Relaxed structures from a DFT study of HCOOH adsorbed on bare RuO2(110)

They can include metastable forms and reference structures, such as a clean host or a free molecule. Learned potentials proposed many of the starting structures, and made any amorphous part.

A slab (CH2O74Ru36, net moment 6.7 μB), relaxed in vdW-DF2 with the first 36 atoms held:
113
Lattice="11.6063 0 0 -4.2956 10.7821 0 0 0 26.8164" pbc="T T F"
O 0 0 5.157
O 8.956 1.797 5.157
O 6.306 3.593 5.157
O 3.655 5.391 5.157
O 1.006 7.188 5.157
O -1.644 8.985 5.157
O 2.441 0.748 6.425
Ru 4.477 0.898 6.425
Ru 10.28 0.898 6.425
O 6.514 1.049 6.425
O -0.208 2.545 6.425
Ru 1.828 2.695 6.425
Ru 7.63 2.695 6.425
O 3.865 2.846 6.425
O 8.747 4.342 6.425
Ru -0.822 4.493 6.425
Ru 4.981 4.493 6.425
O 1.214 4.642 6.425
O 6.097 6.139 6.425
Ru 2.331 6.29 6.425
Ru 8.134 6.29 6.425
O -1.436 6.44 6.425
O 3.447 7.936 6.425
Ru -0.32 8.086 6.425
Ru 5.483 8.086 6.425
O 7.519 8.237 6.425
O 0.797 9.732 6.425
Ru -2.969 9.883 6.425
Ru 2.833 9.883 6.425
O 4.869 10.034 6.425
O 0 0 7.691
O 8.956 1.797 7.691
O 6.306 3.593 7.691
O 3.655 5.391 7.691
O 1.006 7.188 7.691
O -1.644 8.985 7.691
O 4.479 0.901 8.37
O 1.83 2.696 8.371
O -0.825 4.492 8.376
O 8.134 6.287 8.376
O 5.48 8.086 8.371
O 2.835 9.884 8.37
Ru 5.804 0.001 9.625
Ru 3.153 1.8 9.621
Ru 0.495 3.599 9.627
Ru -2.148 5.391 9.636
Ru 6.815 7.181 9.627
Ru 4.159 8.984 9.621
O 2.035 0.148 9.665
O 6.922 1.651 9.676
Ru 8.958 1.793 9.692
O -0.615 1.942 9.669
O 4.272 3.448 9.673
Ru 6.304 3.593 9.706
O 8.338 3.74 9.68
O 1.62 5.247 9.667
Ru 3.654 5.392 9.695
O 5.69 5.535 9.676
O -1.029 7.043 9.672
Ru 1.006 7.19 9.693
O 3.039 7.335 9.667
O 7.929 8.837 9.666
Ru -1.646 8.988 9.694
O 0.388 9.134 9.67
O 5.28 10.632 9.666
Ru -4.294 10.78 9.696
O 4.478 0.9 10.891
O 1.824 2.703 10.889
O -0.802 4.479 10.903
O 8.115 6.306 10.904
O 5.489 8.077 10.89
O 2.835 9.887 10.891
O 8.978 1.759 11.671
O 6.284 3.583 11.688
O 3.634 5.405 11.68
O 1.019 7.201 11.663
O -1.647 9.007 11.669
O -4.287 10.775 11.674
Ru 4.475 0.906 12.808
Ru 1.816 2.707 12.812
O 8.732 4.317 12.81
O -1.435 6.446 12.834
Ru 5.496 8.071 12.812
Ru 2.84 9.884 12.811
Ru -0.855 4.51 12.869
Ru 8.162 6.26 12.866
O 2.453 0.786 12.982
Ru 10.305 0.891 13.039
O 6.504 1.04 12.961
O -0.194 2.578 12.986
Ru 7.662 2.666 12.959
O 3.847 2.84 12.959
Ru 4.949 4.515 12.985
O 1.179 4.622 12.985
O 6.118 6.137 12.97
Ru 2.309 6.297 13.038
O 3.474 7.961 12.98
Ru -0.322 8.092 12.998
O 7.507 8.193 12.994
O 0.816 9.764 12.976
Ru -2.972 9.874 13.038
O 4.864 9.994 12.98
O 8.973 1.781 14.107
O 3.631 5.406 14.121
O 0.997 7.201 14.144
O -1.641 8.982 14.133
O -4.291 10.778 14.17
O 6.296 3.567 14.327
H 6.695 4.159 14.989
O -1.178 4.734 14.989
O 8.454 5.962 15
C 9.455 5.356 15.53
H -2.138 5.369 16.627
